Relaxed structures: R-3m Ti5Al2C3(0001) on R-3m CdCN2(01-12)

12 cells of Ti5Al2C3(0001) on 5 of CdCN2(01-12), with [10-10] along [01-1-1]; the film is strained by −0.5% and −3.8% in the plane and +1.3% along its normal. The learned potential PET-MAD placed the film on the substrate, for up to three pairs of terminations. DFT then relaxed up to 6 Å on each side of the interface, with the rest of the substrate held and the rest of the film rigid, and the same atoms of each slab alone.

The interface (24 Al, 71 C, 35 Cd, 70 N and 60 Ti atoms), relaxed in r2SCAN+rVV10:
260
Lattice="0 5.2726 0 -17.6643 0 0 0 0 48" pbc="T T F"
N -15.895 1.879 7.07
N -12.362 1.879 7.07
N -8.829 1.879 7.07
N -5.296 1.879 7.07
N -1.763 1.879 7.07
C -15.895 0.704 7.383
C -12.362 0.704 7.383
C -8.829 0.704 7.383
C -5.297 0.704 7.383
C -1.764 0.704 7.383
Cd -17.661 3.27 7.469
Cd -14.128 3.27 7.469
Cd -10.595 3.27 7.469
Cd -7.062 3.27 7.469
Cd -3.53 3.27 7.469
N -15.896 4.783 7.72
N -12.363 4.783 7.72
N -8.83 4.783 7.72
N -5.297 4.783 7.72
N -1.764 4.783 7.72
N -14.133 3.132 9.822
N -10.6 3.132 9.822
N -7.067 3.132 9.822
N -3.534 3.132 9.822
N -0.001 3.132 9.822
C -14.132 1.978 10.229
C -10.599 1.978 10.229
C -7.066 1.978 10.229
C -3.533 1.978 10.229
C 0 1.978 10.229
Cd -15.899 4.621 10.158
Cd -12.366 4.621 10.158
Cd -8.833 4.621 10.158
Cd -5.3 4.621 10.158
Cd -1.768 4.621 10.158
N -14.131 0.822 10.636
N -10.598 0.822 10.636
N -7.065 0.822 10.636
N -3.532 0.822 10.636
N 0.001 0.822 10.636
N -15.898 4.309 12.519
N -12.365 4.309 12.519
N -8.832 4.309 12.519
N -5.299 4.309 12.519
N -1.766 4.309 12.519
Cd -14.132 0.538 12.995
Cd -10.599 0.538 12.995
Cd -7.066 0.538 12.995
Cd -3.533 0.538 12.995
Cd 0 0.538 12.995
C -15.898 3.175 12.995
C -12.365 3.175 12.995
C -8.832 3.175 12.995
C -5.299 3.175 12.995
C -1.766 3.175 12.995
N -15.898 2.04 13.471
N -12.365 2.04 13.471
N -8.832 2.04 13.471
N -5.299 2.04 13.471
N -1.766 2.04 13.471
N -14.132 0.22 15.341
N -10.599 0.22 15.341
N -7.066 0.22 15.341
N -3.533 0.22 15.341
N 0 0.22 15.341
Cd -15.898 1.722 15.816
Cd -12.365 1.722 15.816
Cd -8.832 1.722 15.816
Cd -5.299 1.722 15.816
Cd -1.766 1.722 15.816
C -14.132 4.358 15.816
C -10.599 4.358 15.816
C -7.066 4.358 15.816
C -3.533 4.358 15.816
C 0 4.358 15.816
N -14.132 3.224 16.292
N -10.599 3.224 16.292
N -7.066 3.224 16.292
N -3.533 3.224 16.292
N 0 3.224 16.292
N -15.898 1.403 18.162
N -12.365 1.403 18.162
N -8.832 1.403 18.162
N -5.299 1.403 18.162
N -1.766 1.403 18.162
C -15.898 0.269 18.638
C -12.365 0.269 18.638
C -8.832 0.269 18.638
C -5.299 0.269 18.638
C -1.766 0.269 18.638
Cd -14.132 2.905 18.638
Cd -10.599 2.905 18.638
Cd -7.066 2.905 18.638
Cd -3.533 2.905 18.638
Cd 0 2.905 18.638
N -15.898 4.407 19.113
N -12.365 4.407 19.113
N -8.832 4.407 19.113
N -5.299 4.407 19.113
N -1.766 4.407 19.113
N -17.642 2.453 20.88
N -14.082 2.481 20.896
N -7.107 2.478 20.892
N -3.553 2.452 20.879
N -10.597 2.561 20.905
Cd -15.88 4.085 21.419
Cd -5.315 4.083 21.419
Cd -1.766 4.086 21.406
C -17.657 1.384 21.458
C -14.12 1.412 21.473
C -7.071 1.409 21.47
C -3.537 1.383 21.458
C -10.596 1.489 21.489
Cd -12.338 4.127 21.507
Cd -8.855 4.128 21.505
N -14.157 0.327 22.088
N -7.036 0.326 22.088
N -3.523 0.299 22.073
N -0.007 0.299 22.073
N -10.595 0.421 22.122
N -1.768 2.927 23.292
N -15.814 2.962 23.337
N -5.377 2.961 23.338
N -12.299 3.044 23.477
N -8.855 3.018 23.459
Cd -3.35 0.538 24.385
Cd -0.172 0.538 24.386
Cd -14.566 0.596 24.366
Cd -6.621 0.594 24.364
Cd -10.587 1.059 24.429
C -16.166 3.127 24.461
C -5.021 3.126 24.461
C -1.763 3.113 24.465
C -12.874 3.163 24.513
C -8.299 3.152 24.503
N -13.449 3.232 25.639
N -7.74 3.236 25.636
N -16.483 3.224 25.672
N -4.7 3.224 25.671
N -1.758 3.216 25.714
Ti -14.985 2.307 26.946
Ti -6.198 2.306 26.945
Ti -12.073 2.275 26.989
Ti -9.112 2.276 26.989
Ti -3.244 2.321 26.963
Ti -0.274 2.321 26.964
Ti -16.457 4.897 26.967
Ti -13.505 4.868 26.985
Ti -7.679 4.868 26.983
Ti -4.726 4.897 26.966
Ti -1.759 4.903 26.969
Ti -10.594 4.976 27.019
C -16.46 1.396 28.05
C -4.723 1.396 28.049
C -13.515 1.397 28.061
C -10.592 1.374 28.11
C -7.668 1.397 28.06
C -1.759 1.401 28.053
C -14.993 4.029 28.073
C -12.051 4.022 28.082
C -9.133 4.023 28.081
C -6.191 4.03 28.071
C -3.239 4.047 28.071
C -0.28 4.047 28.071
Ti -3.238 0.526 29.35
Ti -15.003 0.518 29.359
Ti -12.068 0.514 29.38
Ti -9.115 0.514 29.38
Ti -6.18 0.518 29.358
Ti -0.281 0.526 29.35
Ti -16.473 3.144 29.367
Ti -13.535 3.141 29.38
Ti -10.591 3.146 29.382
Ti -7.648 3.141 29.379
Ti -4.71 3.144 29.366
Ti -1.759 3.148 29.37
C -15.008 2.267 30.666
C -12.064 2.269 30.673
C -9.119 2.269 30.672
C -6.175 2.267 30.666
C -3.231 2.271 30.663
C -0.287 2.271 30.664
C -16.48 4.909 30.665
C -13.538 4.906 30.67
C -10.591 4.905 30.678
C -7.645 4.906 30.67
C -4.703 4.909 30.665
C -1.759 4.91 30.664
Ti -16.48 1.382 31.766
Ti -13.535 1.382 31.766
Ti -10.591 1.382 31.766
Ti -7.647 1.382 31.766
Ti -4.703 1.382 31.766
Ti -1.759 1.382 31.766
Ti -15.007 4.018 31.766
Ti -12.063 4.018 31.766
Ti -9.119 4.018 31.766
Ti -6.175 4.018 31.766
Ti -3.231 4.018 31.766
Ti -0.287 4.018 31.766
Al -15.007 0.497 34.066
Al -12.063 0.497 34.066
Al -9.119 0.497 34.066
Al -6.175 0.497 34.066
Al -3.231 0.497 34.066
Al -0.287 0.497 34.066
Al -16.479 3.133 34.066
Al -13.535 3.133 34.066
Al -10.591 3.133 34.066
Al -7.647 3.133 34.066
Al -4.703 3.133 34.066
Al -1.759 3.133 34.066
Ti -16.478 1.383 36.331
Ti -13.534 1.383 36.331
Ti -10.59 1.383 36.331
Ti -7.646 1.383 36.331
Ti -4.702 1.383 36.331
Ti -1.758 1.383 36.331
Ti -15.006 4.019 36.331
Ti -12.062 4.019 36.331
Ti -9.118 4.019 36.331
Ti -6.174 4.019 36.331
Ti -3.23 4.019 36.331
Ti -0.286 4.019 36.331
C -15.006 2.267 37.492
C -12.062 2.267 37.492
C -9.118 2.267 37.492
C -6.174 2.267 37.492
C -3.23 2.267 37.492
C -0.286 2.267 37.492
C -16.478 4.903 37.492
C -13.534 4.903 37.492
C -10.59 4.903 37.492
C -7.646 4.903 37.492
C -4.702 4.903 37.492
C -1.758 4.903 37.492
Ti -15.006 0.514 38.669
Ti -12.062 0.514 38.669
Ti -9.118 0.514 38.669
Ti -6.174 0.514 38.669
Ti -3.23 0.514 38.669
Ti -0.286 0.514 38.669
Ti -16.478 3.15 38.669
Ti -13.534 3.15 38.669
Ti -10.59 3.15 38.669
Ti -7.646 3.15 38.669
Ti -4.702 3.15 38.669
Ti -1.758 3.15 38.669
Al -16.474 1.41 40.92
Al -13.53 1.41 40.92
Al -10.586 1.41 40.92
Al -7.642 1.41 40.92
Al -4.698 1.41 40.92
Al -1.754 1.41 40.92
Al -15.002 4.046 40.92
Al -12.058 4.046 40.92
Al -9.114 4.046 40.92
Al -6.17 4.046 40.92
Al -3.226 4.046 40.92
Al -0.282 4.046 40.92

The strained slab of R-3m Ti5Al2C3(0001) alone (24 Al, 36 C and 60 Ti atoms), relaxed in r2SCAN+rVV10:
120
Lattice="0 5.2726 0 -17.6643 0 0 0 0 28" pbc="T T F"
Ti -15.005 2.253 7.055
Ti -12.061 2.253 7.055
Ti -9.117 2.253 7.055
Ti -6.173 2.253 7.055
Ti -3.229 2.253 7.055
Ti -0.285 2.253 7.055
Ti -16.477 4.889 7.055
Ti -13.533 4.889 7.055
Ti -10.589 4.889 7.055
Ti -7.645 4.889 7.055
Ti -4.701 4.889 7.055
Ti -1.757 4.889 7.055
C -16.477 1.363 8.12
C -13.533 1.363 8.12
C -10.589 1.363 8.12
C -7.645 1.363 8.12
C -4.701 1.363 8.12
C -1.757 1.363 8.12
C -15.005 4 8.12
C -12.061 4 8.12
C -9.117 4 8.12
C -6.173 4 8.12
C -3.229 4 8.12
C -0.285 4 8.12
Ti -15.005 0.484 9.446
Ti -12.061 0.484 9.446
Ti -9.117 0.484 9.446
Ti -6.173 0.484 9.446
Ti -3.229 0.484 9.446
Ti -0.285 0.484 9.446
Ti -16.477 3.12 9.446
Ti -13.533 3.12 9.446
Ti -10.589 3.12 9.446
Ti -7.645 3.12 9.446
Ti -4.701 3.12 9.446
Ti -1.757 3.12 9.446
C -15.005 2.241 10.74
C -12.061 2.241 10.74
C -9.117 2.241 10.74
C -6.173 2.241 10.74
C -3.229 2.241 10.74
C -0.285 2.241 10.74
C -16.477 4.877 10.74
C -13.533 4.877 10.74
C -10.589 4.877 10.74
C -7.645 4.877 10.74
C -4.701 4.877 10.74
C -1.757 4.877 10.74
Ti -16.477 1.351 11.836
Ti -13.533 1.351 11.836
Ti -10.589 1.351 11.836
Ti -7.645 1.351 11.836
Ti -4.701 1.351 11.836
Ti -1.757 1.351 11.836
Ti -15.005 3.987 11.836
Ti -12.061 3.987 11.836
Ti -9.117 3.987 11.836
Ti -6.173 3.987 11.836
Ti -3.229 3.987 11.836
Ti -0.285 3.987 11.836
Al -15.005 0.466 14.136
Al -12.061 0.466 14.136
Al -9.117 0.466 14.136
Al -6.173 0.466 14.136
Al -3.229 0.466 14.136
Al -0.285 0.466 14.136
Al -16.477 3.103 14.136
Al -13.533 3.103 14.136
Al -10.589 3.103 14.136
Al -7.645 3.103 14.136
Al -4.701 3.103 14.136
Al -1.757 3.103 14.136
Ti -16.476 1.352 16.401
Ti -13.532 1.352 16.401
Ti -10.588 1.352 16.401
Ti -7.644 1.352 16.401
Ti -4.7 1.352 16.401
Ti -1.756 1.352 16.401
Ti -15.004 3.989 16.401
Ti -12.06 3.989 16.401
Ti -9.116 3.989 16.401
Ti -6.172 3.989 16.401
Ti -3.228 3.989 16.401
Ti -0.284 3.989 16.401
C -15.004 2.236 17.563
C -12.06 2.236 17.563
C -9.116 2.236 17.563
C -6.172 2.236 17.563
C -3.228 2.236 17.563
C -0.284 2.236 17.563
C -16.476 4.872 17.563
C -13.532 4.872 17.563
C -10.588 4.872 17.563
C -7.644 4.872 17.563
C -4.7 4.872 17.563
C -1.756 4.872 17.563
Ti -15.004 0.483 18.739
Ti -12.06 0.483 18.739
Ti -9.116 0.483 18.739
Ti -6.171 0.483 18.739
Ti -3.228 0.483 18.739
Ti -0.283 0.483 18.739
Ti -16.476 3.119 18.739
Ti -13.532 3.119 18.739
Ti -10.588 3.119 18.739
Ti -7.644 3.119 18.739
Ti -4.7 3.119 18.739
Ti -1.755 3.119 18.739
Al -16.472 1.379 20.99
Al -13.528 1.379 20.99
Al -10.584 1.379 20.99
Al -7.64 1.379 20.99
Al -4.696 1.379 20.99
Al -1.752 1.379 20.99
Al -15 4.015 20.99
Al -12.056 4.015 20.99
Al -9.112 4.015 20.99
Al -6.168 4.015 20.99
Al -3.224 4.015 20.99
Al -0.28 4.015 20.99
